Relaxed crystal structures

ZnBeO2 (Pna21), relaxed in HSE06:
{"group": "Pna2_1", "cell": {"a": 5.059, "b": 5.968, "c": 4.78}, "sites": [["Zn", "4a", 0.0916, 0.6226, 0.9887], ["Be", "4a", 0.0707, 0.1252, -0.0076], ["O", "4a", 0.0504, 0.0959, 0.3351], ["O", "4a", 0.1107, 0.6535, 0.402]]}

SrMg2O3 (Immm), relaxed in HSE06:
{"group": "Immm", "cell": {"a": 3.354, "b": 4.135, "c": 10.542}, "sites": [["Sr", "2a", 0, 0, 0], ["Mg", "4i", 0, 0, 0.3105], ["O", "2c", 0.5, 0.5, 0], ["O", "4j", 0.5, 0, 0.2014]]}

SrMg2O3 (Cmc21), relaxed in HSE06:
{"group": "Cmc2_1", "cell": {"a": 10.615, "b": 6.033, "c": 5.348}, "sites": [["Sr", "4a", 0, 0.6926, 0.28], ["Mg", "8b", 0.1756, 0.1647, 0.3016], ["O", "8b", 0.1957, 0.1361, 0.6663], ["O", "4a", 0, 0.2829, 0.2561]]}
